Relaxed structures from a DFT study of N at the coincidence interface of Rh(111) with Ti(0001)

They can include metastable forms and reference structures, such as a clean host or a free molecule. Learned potentials proposed many of the starting structures, and made any amorphous part.

A periodic cell (NRh96Ti52), relaxed in r2SCAN with the first 29 atoms held:
149
Lattice="10.749 0 0 -5.3745 9.3089 0 -5.3745 3.103 22.1486" pbc="T T T"
Ti -4.969 7.659 18.939
Ti -3.785 2.795 19.011
Ti -0.864 3.446 18.991
Ti 2.001 4.011 18.991
Ti 4.849 4.749 19.002
Ti -2.893 5.594 19.023
Ti 0.08 6.21 18.991
Ti 2.954 6.893 19.023
Ti -1.983 8.308 19.002
Ti 0.976 9.065 19.011
Ti -7.024 9.92 19.002
Ti -4.219 10.489 19.023
Ti -1.349 11.116 19.011
Rh 0.406 4.556 21.026
Rh -6.277 6.887 21.047
Rh -3.647 6.912 21.047
Rh -4.983 9.177 21.047
Rh -2.258 4.454 21.055
Rh -4.87 4.568 21.092
Rh 3.139 4.638 21.051
Rh -1.033 6.882 21.051
Rh 1.65 6.914 21.055
Rh -7.695 9.118 21.092
Rh -2.342 9.29 21.092
Rh -6.264 11.456 21.051
Rh -3.549 11.609 21.055
Rh 0.303 9.237 21.178
Rh -8.971 11.435 21.178
Rh -0.864 11.614 21.178
Rh 1.764 0.653 1.217
Rh 4.442 0.666 1.189
Rh 7.112 0.704 1.19
Rh 9.803 0.718 1.22
Rh 0.406 3.006 1.186
Rh 3.08 2.982 1.186
Rh 5.745 2.997 1.185
Rh 8.432 3.018 1.187
Rh -0.957 5.322 1.184
Rh 1.731 5.347 1.184
Rh 4.387 5.322 1.219
Rh 7.073 5.323 1.215
Rh -2.264 7.635 1.216
Rh 0.415 7.674 1.183
Rh 3.089 7.701 1.214
Rh 5.767 7.662 1.256
Rh -0.958 2.249 3.385
Rh 1.73 2.229 3.387
Rh 4.411 2.224 3.375
Rh 7.1 2.241 3.378
Rh -2.303 4.56 3.386
Rh 0.384 4.561 3.376
Rh 3.056 4.555 3.383
Rh 5.744 4.554 3.384
Rh -3.64 6.877 3.398
Rh -0.944 6.874 3.374
Rh 1.726 6.891 3.377
Rh 4.406 6.89 3.398
Rh -4.983 9.221 3.397
Rh -2.288 9.201 3.388
Rh 0.393 9.211 3.38
Rh 3.074 9.231 3.39
Rh 0.393 1.465 5.566
Rh 3.079 1.461 5.567
Rh 5.752 1.453 5.555
Rh 8.444 1.462 5.571
Rh -0.958 3.779 5.575
Rh 1.725 3.793 5.571
Rh 4.403 3.791 5.555
Rh 7.101 3.775 5.561
Rh -2.308 6.097 5.57
Rh 0.371 6.111 5.571
Rh 3.049 6.126 5.562
Rh 5.744 6.106 5.561
Rh -3.645 8.436 5.56
Rh -0.967 8.43 5.563
Rh 1.71 8.449 5.571
Rh 4.406 8.45 5.56
Rh 5.741 3.007 7.701
Rh -3.662 5.308 7.74
Rh 4.369 5.37 7.748
Rh -2.326 7.624 7.744
Rh -5.006 7.661 7.71
Rh 3.026 7.691 7.737
Rh -6.312 10.002 7.736
Rh -3.627 9.997 7.733
Rh -2.286 3.005 7.785
Rh 0.394 3.023 7.761
Rh 3.055 3.03 7.762
Rh -0.969 5.319 7.766
Rh 1.698 5.352 7.762
Rh 0.352 7.653 7.769
Rh -0.97 9.962 7.763
Rh 1.723 10.004 7.77
Rh 4.364 2.16 9.921
Rh 5.644 4.601 9.905
Rh -4.933 9.199 9.896
Rh 7.088 2.24 10.003
Rh -3.759 6.817 9.98
Rh 4.343 7.006 9.96
Rh -2.29 9.127 10.032
Rh 3.089 9.329 10.02
Rh -0.874 2.216 10.059
Rh 1.793 2.22 10.062
Rh -2.354 4.516 10.076
Rh 0.377 4.565 10.088
Rh 3.008 4.652 10.06
Rh -1.054 6.824 10.056
Rh 1.656 6.964 10.063
Rh 0.386 9.232 10.081
N 5.571 3.065 11.261
Ti -2.084 2.171 12.132
Ti 0.776 2.897 12.132
Ti 3.82 3.577 12.129
Ti -1.141 5.08 12.123
Ti 1.732 5.665 12.128
Ti 4.708 6.333 12.118
Ti -3.148 7.321 12.128
Ti -0.3 7.902 12.085
Ti 2.533 8.452 12.108
Ti -5.471 9.343 12.104
Ti -2.485 10.144 12.134
Ti -3.967 4.314 12.206
Ti 0.468 10.717 12.279
Ti -0.821 3.362 14.393
Ti 2.099 4.038 14.411
Ti 4.996 4.768 14.443
Ti -2.836 5.562 14.423
Ti 0.061 6.233 14.38
Ti 2.982 6.914 14.382
Ti -4.92 7.657 14.365
Ti -1.96 8.406 14.411
Ti -7.036 9.819 14.409
Ti -4.123 10.486 14.382
Ti -3.659 2.664 14.489
Ti 0.907 9.023 14.473
Ti -1.241 11.222 14.464
Ti 0.817 2.858 16.741
Ti 3.736 3.574 16.749
Ti -4.105 4.374 16.733
Ti -1.229 5.05 16.742
Ti 1.694 5.742 16.738
Ti -6.18 6.442 16.707
Ti -3.276 7.207 16.697
Ti -0.391 7.905 16.743
Ti 2.54 8.57 16.72
Ti -5.392 9.333 16.696
Ti -2.529 10.026 16.723
Ti 0.419 10.748 16.772
Ti -7.449 11.471 16.754

A periodic cell (NRh95Ti52), relaxed in r2SCAN with the first 29 atoms held:
148
Lattice="10.749 0 0 -5.3745 9.3089 0 -5.3745 3.103 22.1486" pbc="T T T"
Ti -4.969 7.659 18.939
Ti -3.785 2.795 19.011
Ti -0.864 3.446 18.991
Ti 2.001 4.011 18.991
Ti 4.849 4.749 19.002
Ti -2.893 5.594 19.023
Ti 0.08 6.21 18.991
Ti 2.954 6.893 19.023
Ti -1.983 8.308 19.002
Ti 0.976 9.065 19.011
Ti -7.024 9.92 19.002
Ti -4.219 10.489 19.023
Ti -1.349 11.116 19.011
Rh 0.406 4.556 21.026
Rh -6.277 6.887 21.047
Rh -3.647 6.912 21.047
Rh -4.983 9.177 21.047
Rh -2.258 4.454 21.055
Rh -4.87 4.568 21.092
Rh 3.139 4.638 21.051
Rh -1.033 6.882 21.051
Rh 1.65 6.914 21.055
Rh -7.695 9.118 21.092
Rh -2.342 9.29 21.092
Rh -6.264 11.456 21.051
Rh -3.549 11.609 21.055
Rh 0.303 9.237 21.178
Rh -8.971 11.435 21.178
Rh -0.864 11.614 21.178
Rh 1.768 0.704 1.222
Rh 4.444 0.721 1.198
Rh 7.113 0.755 1.196
Rh 9.806 0.764 1.223
Rh 3.08 3.035 1.188
Rh 0.409 3.053 1.192
Rh 5.744 3.053 1.191
Rh 8.433 3.071 1.199
Rh -0.953 5.375 1.193
Rh 1.73 5.397 1.191
Rh 4.384 5.375 1.22
Rh 7.076 5.378 1.218
Rh -2.259 7.691 1.228
Rh 0.416 7.727 1.193
Rh 3.088 7.751 1.219
Rh 5.769 7.712 1.258
Rh -0.958 2.329 3.388
Rh 1.736 2.308 3.385
Rh 4.414 2.309 3.384
Rh 7.099 2.325 3.384
Rh -2.305 4.646 3.39
Rh 0.389 4.642 3.389
Rh 3.062 4.637 3.39
Rh 5.747 4.641 3.392
Rh -3.641 6.962 3.407
Rh -0.941 6.961 3.393
Rh 1.733 6.972 3.4
Rh 4.408 6.969 3.407
Rh -4.982 9.298 3.403
Rh -2.285 9.282 3.401
Rh 0.395 9.295 3.392
Rh 3.075 9.309 3.398
Rh 0.383 1.574 5.552
Rh 3.086 1.564 5.575
Rh 5.762 1.573 5.565
Rh 8.431 1.577 5.573
Rh -0.963 3.888 5.578
Rh 1.733 3.891 5.571
Rh 4.421 3.897 5.571
Rh 7.101 3.898 5.576
Rh -2.305 6.207 5.578
Rh 0.369 6.211 5.588
Rh 3.058 6.224 5.582
Rh 5.753 6.229 5.581
Rh -3.64 8.549 5.58
Rh -0.967 8.543 5.596
Rh 1.706 8.55 5.585
Rh 4.4 8.563 5.574
Rh 0.407 3.158 7.744
Rh 3.094 3.162 7.744
Rh -5.024 7.831 7.737
Rh -6.346 10.157 7.73
Rh -2.317 3.164 7.776
Rh 5.751 3.159 7.763
Rh -3.674 5.493 7.78
Rh -0.968 5.456 7.78
Rh 1.719 5.468 7.788
Rh 4.391 5.497 7.767
Rh -2.33 7.817 7.824
Rh 0.354 7.765 7.78
Rh 3.032 7.803 7.767
Rh -3.609 10.14 7.763
Rh -0.971 10.096 7.823
Rh 1.705 10.12 7.774
Rh -4.976 9.495 9.916
Rh -0.941 2.431 9.998
Rh 1.838 2.406 9.954
Rh 4.488 2.354 10.016
Rh -1.081 6.997 10.048
Rh -3.761 7.129 9.988
Rh 4.352 7.176 10.032
Rh 3.075 9.46 10.001
Rh 7.09 2.389 10.071
Rh -2.405 4.705 10.064
Rh 0.384 4.687 10.099
Rh 3.083 4.774 10.075
Rh 5.713 4.759 10.068
Rh 1.651 7.044 10.082
Rh 0.353 9.322 10.069
Ti -2.307 9.405 10.089
Ti 3.584 3.257 12.027
Ti -2.075 1.902 12.086
Ti 0.759 2.607 12.052
Ti -4.076 4.057 12.132
Ti -1.133 4.827 12.106
Ti 1.698 5.512 12.137
Ti 4.589 6.061 12.103
Ti -0.242 7.699 12.106
Ti 2.578 8.383 12.092
Ti -5.288 8.835 12.071
Ti 0.471 10.541 12.132
Ti -3.131 6.873 12.162
N 2.108 10.049 13.271
Ti -3.654 2.414 14.437
Ti -0.779 3.214 14.427
Ti 2.084 3.864 14.355
Ti 4.944 4.528 14.376
Ti -2.85 5.302 14.415
Ti 0.009 6.081 14.39
Ti 2.956 6.726 14.39
Ti -4.93 7.42 14.394
Ti -2.009 8.262 14.367
Ti -6.953 9.655 14.385
Ti -4.094 10.319 14.384
Ti 0.92 8.922 14.478
Ti -1.224 11.074 14.492
Ti -2.537 9.921 16.647
Ti 0.836 2.765 16.728
Ti 3.728 3.51 16.734
Ti -4.12 4.286 16.705
Ti -1.234 4.98 16.749
Ti 1.671 5.667 16.735
Ti -6.181 6.338 16.703
Ti -3.25 7.12 16.679
Ti -0.412 7.842 16.734
Ti 2.563 8.489 16.708
Ti -5.369 9.269 16.69
Ti -7.456 11.394 16.734
Ti 0.406 10.7 16.773

A periodic cell (Rh96Ti52), relaxed in r2SCAN with the first 29 atoms held:
148
Lattice="10.749 0 0 -5.3745 9.3089 0 -5.3745 3.103 22.1486" pbc="T T T"
Ti -4.969 7.659 18.939
Ti -3.785 2.795 19.011
Ti -0.864 3.446 18.991
Ti 2.001 4.011 18.991
Ti 4.849 4.749 19.002
Ti -2.893 5.594 19.023
Ti 0.08 6.21 18.991
Ti 2.954 6.893 19.023
Ti -1.983 8.308 19.002
Ti 0.976 9.065 19.011
Ti -7.024 9.92 19.002
Ti -4.219 10.489 19.023
Ti -1.349 11.116 19.011
Rh 0.406 4.556 21.026
Rh -6.277 6.887 21.047
Rh -3.647 6.912 21.047
Rh -4.983 9.177 21.047
Rh -2.258 4.454 21.055
Rh -4.87 4.568 21.092
Rh 3.139 4.638 21.051
Rh -1.033 6.882 21.051
Rh 1.65 6.914 21.055
Rh -7.695 9.118 21.092
Rh -2.342 9.29 21.092
Rh -6.264 11.456 21.051
Rh -3.549 11.609 21.055
Rh 0.303 9.237 21.178
Rh -8.971 11.435 21.178
Rh -0.864 11.614 21.178
Rh 1.772 0.701 1.219
Rh 4.449 0.718 1.192
Rh 7.117 0.754 1.189
Rh 9.811 0.763 1.215
Rh 3.084 3.03 1.182
Rh 0.413 3.051 1.187
Rh 5.748 3.051 1.185
Rh 8.438 3.068 1.191
Rh -0.95 5.374 1.189
Rh 1.735 5.394 1.187
Rh 4.387 5.372 1.216
Rh 7.08 5.376 1.213
Rh -2.254 7.689 1.224
Rh 0.42 7.725 1.188
Rh 3.092 7.747 1.212
Rh 5.772 7.71 1.252
Rh -0.952 2.325 3.377
Rh 1.742 2.303 3.377
Rh 4.419 2.306 3.373
Rh 7.105 2.322 3.374
Rh -2.298 4.643 3.38
Rh 0.395 4.638 3.382
Rh 3.068 4.633 3.383
Rh 5.751 4.638 3.385
Rh -3.635 6.957 3.398
Rh -0.935 6.956 3.387
Rh 1.74 6.967 3.39
Rh 4.413 6.964 3.398
Rh -4.977 9.294 3.395
Rh -2.279 9.278 3.391
Rh 0.402 9.292 3.381
Rh 3.079 9.306 3.386
Rh 0.388 1.569 5.541
Rh 3.091 1.558 5.565
Rh 5.767 1.57 5.553
Rh 8.436 1.572 5.554
Rh -0.955 3.882 5.564
Rh 1.74 3.884 5.557
Rh 4.429 3.892 5.561
Rh 7.108 3.895 5.561
Rh -2.296 6.203 5.569
Rh 0.377 6.2 5.579
Rh 3.066 6.214 5.571
Rh 5.759 6.225 5.572
Rh -3.632 8.546 5.567
Rh -0.957 8.539 5.578
Rh 1.712 8.543 5.571
Rh 4.403 8.557 5.558
Rh 0.42 3.148 7.726
Rh 3.103 3.156 7.726
Rh -5.023 7.832 7.711
Rh 3.042 7.791 7.745
Rh -6.343 10.149 7.706
Rh -2.317 3.155 7.751
Rh 5.761 3.157 7.755
Rh -0.96 5.445 7.78
Rh -3.669 5.493 7.763
Rh 1.734 5.458 7.778
Rh 4.407 5.486 7.771
Rh 0.366 7.75 7.756
Rh -2.309 7.811 7.793
Rh -3.602 10.13 7.76
Rh -0.966 10.091 7.797
Rh 1.706 10.112 7.756
Rh 1.849 2.405 9.941
Rh -3.732 7.166 9.916
Rh -4.974 9.527 9.92
Rh 4.495 2.363 9.979
Rh -0.94 2.461 9.962
Rh -2.394 4.709 10.033
Rh 4.38 7.168 10.005
Rh 0.362 9.284 10.027
Rh 3.079 9.467 9.966
Rh 7.107 2.406 10.073
Rh 0.423 4.673 10.098
Rh 3.108 4.757 10.075
Rh 5.755 4.773 10.121
Rh -1.055 6.989 10.053
Rh 1.661 7.015 10.064
Ti -2.301 9.387 10.096
Ti 2.693 8.266 11.944
Ti -1.96 1.791 12.007
Ti 3.566 3.208 12.037
Ti -5.091 8.707 12.033
Ti 0.342 10.483 11.98
Ti 0.79 2.543 12.07
Ti -1.118 4.723 12.054
Ti 4.604 5.991 12.063
Ti -3.126 6.652 12.054
Ti -4.088 3.869 12.21
Ti 1.703 5.463 12.173
Ti -0.204 7.643 12.163
Rh 2.028 10.033 13.823
Ti 2.968 6.813 14.305
Ti -4.846 7.311 14.332
Ti -2.11 8.172 14.265
Ti -0.818 3.109 14.36
Ti 2.103 3.811 14.388
Ti 4.898 4.592 14.366
Ti -2.891 5.324 14.423
Ti -0.112 5.905 14.382
Ti -6.486 9.51 14.4
Ti -3.953 10.318 14.389
Ti -1.12 11.003 14.357
Ti 0.566 8.475 14.746
Ti -3.787 2.857 14.806
Ti -2.415 9.955 16.612
Ti 0.792 2.771 16.716
Ti 3.804 3.45 16.714
Ti -1.286 4.859 16.738
Ti 1.681 5.731 16.689
Ti -6.242 6.378 16.691
Ti -3.257 7.158 16.723
Ti 2.619 8.504 16.691
Ti -7.391 11.354 16.739
Ti -4.184 4.491 16.816
Ti -0.519 7.712 16.83
Ti -5.297 9.265 16.762
Ti 0.361 10.659 16.779

A slab (NRh96Ti52, net moment 14.6 μB), relaxed in r2SCAN with the first 29 atoms held:
149
Lattice="10.749 0 0 -5.3745 9.3089 0 0 0 32.92" pbc="T T F"
Ti 9.1 0.612 13.345
Ti -0.865 3.447 13.334
Ti 2.001 4.011 13.334
Ti 4.849 4.749 13.345
Ti 0.08 6.211 13.334
Ti 5.78 7.66 13.281
Ti -1.983 8.309 13.345
Ti 1.156 1.181 13.366
Ti 4.026 1.808 13.354
Ti 6.964 2.796 13.354
Ti -2.893 5.595 13.366
Ti 2.954 6.894 13.366
Ti 0.976 9.066 13.354
Rh -0.889 2.148 15.394
Rh 1.826 2.3 15.398
Rh -2.259 4.455 15.398
Rh 0.405 4.557 15.369
Rh 3.139 4.639 15.394
Rh 5.879 4.569 15.435
Rh -3.647 6.913 15.39
Rh -1.033 6.882 15.394
Rh 1.649 6.914 15.398
Rh 4.472 6.888 15.39
Rh 3.054 9.119 15.435
Rh -4.983 9.178 15.39
Rh -2.342 9.291 15.435
Rh 7.153 2.127 15.521
Rh 4.511 2.305 15.521
Rh 0.302 9.237 15.521
N -3.73 8.851 5.453
Ti 0.041 0.004 6.356
Ti 2.849 0.697 6.354
Ti -3.328 7.232 6.357
Ti 5.788 1.433 6.541
Ti 8.674 2.195 6.541
Ti 3.697 3.576 6.538
Ti 6.582 4.315 6.517
Ti -1.246 5.053 6.537
Ti 1.646 5.739 6.54
Ti 2.484 8.612 6.513
Ti 0.794 2.934 6.603
Ti 4.504 6.419 6.581
Ti -0.356 7.89 6.604
Ti 9.121 0.5 8.657
Ti 1.245 1.195 8.663
Ti 4.108 1.884 8.68
Ti 7.003 2.661 8.701
Ti -0.875 3.379 8.731
Ti 2.091 4.095 8.729
Ti 4.951 4.756 8.713
Ti -2.929 5.535 8.656
Ti -0.002 6.195 8.728
Ti 2.853 6.973 8.704
Ti 5.786 7.67 8.656
Ti -2.084 8.373 8.665
Ti 0.872 9.123 8.733
Ti 10.717 0.036 11.025
Ti 2.837 0.72 11.038
Ti -3.293 7.196 11.026
Ti 5.768 1.467 11.119
Ti 8.632 2.159 11.09
Ti 0.797 2.865 11.091
Ti 3.726 3.554 11.096
Ti 6.633 4.376 11.066
Ti -1.268 5.067 11.098
Ti 1.676 5.743 11.102
Ti 4.54 6.435 11.052
Ti -0.395 7.925 11.088
Ti 2.526 8.586 11.072
Rh 8.499 1.429 17.714
Rh 0.43 1.467 17.683
Rh 3.104 1.491 17.711
Rh 5.782 1.454 17.749
Rh -0.917 3.767 17.689
Rh 1.753 3.805 17.689
Rh 4.444 3.82 17.715
Rh 7.153 3.754 17.712
Rh -2.28 6.082 17.683
Rh 0.385 6.098 17.689
Rh 3.072 6.122 17.683
Rh 5.795 6.108 17.683
Rh -3.629 8.447 17.683
Rh -0.973 8.421 17.714
Rh 1.713 8.425 17.711
Rh 4.431 8.426 17.683
Rh 1.757 0.681 19.881
Rh 4.431 0.679 19.898
Rh 7.127 0.671 19.898
Rh 9.826 0.669 19.88
Rh 0.417 3.004 19.879
Rh 3.101 3.022 19.887
Rh 5.787 3.009 19.898
Rh 8.48 2.991 19.888
Rh -0.943 5.325 19.879
Rh 1.747 5.341 19.879
Rh 4.439 5.348 19.88
Rh 7.125 5.326 19.881
Rh -2.295 7.653 19.881
Rh 0.39 7.657 19.887
Rh 3.089 7.663 19.881
Rh 5.782 7.66 19.878
Rh -0.931 2.23 22.082
Rh 1.752 2.23 22.083
Rh 4.438 2.232 22.088
Rh 7.129 2.229 22.088
Rh -2.279 4.556 22.083
Rh 0.408 4.557 22.078
Rh 3.093 4.56 22.083
Rh 5.782 4.562 22.086
Rh -3.624 6.884 22.085
Rh -0.937 6.88 22.082
Rh 1.751 6.883 22.083
Rh 4.439 6.885 22.084
Rh -4.966 9.21 22.085
Rh -2.283 9.208 22.086
Rh 0.406 9.208 22.088
Rh 3.1 9.209 22.086
Rh 0.408 1.453 24.266
Rh 3.093 1.454 24.265
Rh 5.781 1.454 24.264
Rh 8.47 1.453 24.264
Rh -0.938 3.78 24.264
Rh 1.75 3.782 24.264
Rh 4.437 3.783 24.264
Rh 7.124 3.782 24.265
Rh -2.283 6.107 24.266
Rh 0.405 6.109 24.264
Rh 3.093 6.11 24.266
Rh 5.78 6.11 24.269
Rh -3.625 8.435 24.269
Rh -0.939 8.434 24.264
Rh 1.75 8.435 24.265
Rh 4.438 8.435 24.269
Rh 1.756 0.677 26.421
Rh 4.442 0.677 26.419
Rh 7.128 0.679 26.419
Rh 9.817 0.68 26.421
Rh 0.412 3.006 26.418
Rh 3.098 3.005 26.419
Rh 5.784 3.005 26.419
Rh 8.472 3.005 26.418
Rh -0.933 5.331 26.418
Rh 1.753 5.333 26.418
Rh 4.439 5.333 26.421
Rh 7.127 5.331 26.421
Rh -2.276 7.657 26.421
Rh 0.41 7.659 26.419
Rh 3.097 7.662 26.422
Rh 5.785 7.66 26.423

A slab (NRh96Ti52, net moment 15.2 μB), relaxed in r2SCAN with the first 29 atoms held:
149
Lattice="10.749 0 0 -5.3745 9.3089 0 0 0 32.92" pbc="T T F"
Ti 9.1 0.612 13.345
Ti -0.865 3.447 13.334
Ti 2.001 4.011 13.334
Ti 4.849 4.749 13.345
Ti 0.08 6.211 13.334
Ti 5.78 7.66 13.281
Ti -1.983 8.309 13.345
Ti 1.156 1.181 13.366
Ti 4.026 1.808 13.354
Ti 6.964 2.796 13.354
Ti -2.893 5.595 13.366
Ti 2.954 6.894 13.366
Ti 0.976 9.066 13.354
Rh -0.889 2.148 15.394
Rh 1.826 2.3 15.398
Rh -2.259 4.455 15.398
Rh 0.405 4.557 15.369
Rh 3.139 4.639 15.394
Rh 5.879 4.569 15.435
Rh -3.647 6.913 15.39
Rh -1.033 6.882 15.394
Rh 1.649 6.914 15.398
Rh 4.472 6.888 15.39
Rh 3.054 9.119 15.435
Rh -4.983 9.178 15.39
Rh -2.342 9.291 15.435
Rh 7.153 2.127 15.521
Rh 4.511 2.305 15.521
Rh 0.302 9.237 15.521
N 5.779 7.66 6.137
Ti -0.048 0.166 6.381
Ti 4.435 6.36 6.381
Ti -3.171 7.145 6.382
Ti 5.781 1.455 6.524
Ti 8.639 2.202 6.522
Ti 0.809 2.911 6.533
Ti 3.703 3.555 6.522
Ti -1.222 5.031 6.534
Ti 1.629 5.729 6.534
Ti -0.376 7.914 6.522
Ti 2.937 0.752 6.607
Ti 6.595 4.267 6.606
Ti 2.434 8.65 6.606
Ti 5.781 7.66 8.516
Ti 9.138 0.519 8.699
Ti 1.216 1.201 8.691
Ti 4.169 1.96 8.732
Ti 7.026 2.596 8.732
Ti -0.854 3.369 8.698
Ti 2.065 4.059 8.698
Ti 4.91 4.828 8.699
Ti -2.905 5.532 8.692
Ti 0.007 6.242 8.698
Ti 2.907 6.937 8.692
Ti -2.081 8.322 8.7
Ti 0.773 9.114 8.732
Ti 4.569 6.473 11.018
Ti -3.334 7.204 11.019
Ti 5.358 9.303 11.018
Ti 2.851 0.728 11.065
Ti 5.78 1.454 11.128
Ti 8.653 2.178 11.094
Ti 0.792 2.865 11.092
Ti 3.717 3.58 11.094
Ti 6.616 4.354 11.065
Ti -1.253 5.068 11.092
Ti 1.679 5.737 11.092
Ti -0.403 7.913 11.095
Ti 2.5 8.589 11.066
Rh 8.499 1.429 17.715
Rh 0.43 1.467 17.683
Rh 3.104 1.491 17.711
Rh 5.782 1.454 17.749
Rh -0.917 3.767 17.689
Rh 1.753 3.805 17.689
Rh 4.444 3.82 17.715
Rh 7.153 3.754 17.712
Rh -2.28 6.082 17.683
Rh 0.385 6.098 17.689
Rh 3.072 6.122 17.683
Rh 5.794 6.108 17.684
Rh -3.629 8.447 17.683
Rh -0.973 8.421 17.715
Rh 1.714 8.425 17.711
Rh 4.431 8.426 17.683
Rh 1.757 0.681 19.882
Rh 4.431 0.68 19.898
Rh 7.127 0.671 19.898
Rh 9.826 0.669 19.881
Rh 0.417 3.004 19.879
Rh 3.101 3.022 19.887
Rh 5.787 3.009 19.898
Rh 8.481 2.991 19.888
Rh -0.942 5.325 19.879
Rh 1.747 5.341 19.879
Rh 4.439 5.349 19.88
Rh 7.125 5.326 19.882
Rh -2.295 7.653 19.881
Rh 0.39 7.657 19.888
Rh 3.089 7.663 19.881
Rh 5.782 7.66 19.878
Rh -0.931 2.23 22.082
Rh 1.752 2.23 22.083
Rh 4.438 2.232 22.088
Rh 7.129 2.229 22.088
Rh -2.279 4.556 22.083
Rh 0.408 4.557 22.078
Rh 3.093 4.56 22.083
Rh 5.782 4.562 22.086
Rh -3.624 6.884 22.085
Rh -0.937 6.88 22.082
Rh 1.751 6.884 22.083
Rh 4.44 6.885 22.085
Rh -4.966 9.21 22.085
Rh -2.283 9.208 22.087
Rh 0.406 9.209 22.088
Rh 3.1 9.209 22.086
Rh 0.408 1.453 24.266
Rh 3.093 1.454 24.265
Rh 5.781 1.454 24.264
Rh 8.47 1.453 24.264
Rh -0.937 3.78 24.264
Rh 1.75 3.782 24.264
Rh 4.437 3.783 24.264
Rh 7.124 3.782 24.265
Rh -2.283 6.108 24.266
Rh 0.405 6.109 24.264
Rh 3.094 6.11 24.266
Rh 5.78 6.11 24.269
Rh -3.625 8.435 24.269
Rh -0.939 8.435 24.265
Rh 1.751 8.435 24.265
Rh 4.438 8.435 24.269
Rh 1.756 0.677 26.422
Rh 4.442 0.677 26.419
Rh 7.129 0.679 26.419
Rh 9.817 0.68 26.421
Rh 0.412 3.006 26.419
Rh 3.098 3.006 26.419
Rh 5.784 3.005 26.419
Rh 8.472 3.005 26.419
Rh -0.933 5.331 26.418
Rh 1.753 5.333 26.419
Rh 4.439 5.333 26.421
Rh 7.127 5.331 26.422
Rh -2.276 7.657 26.421
Rh 0.41 7.659 26.419
Rh 3.097 7.662 26.422
Rh 5.785 7.66 26.423
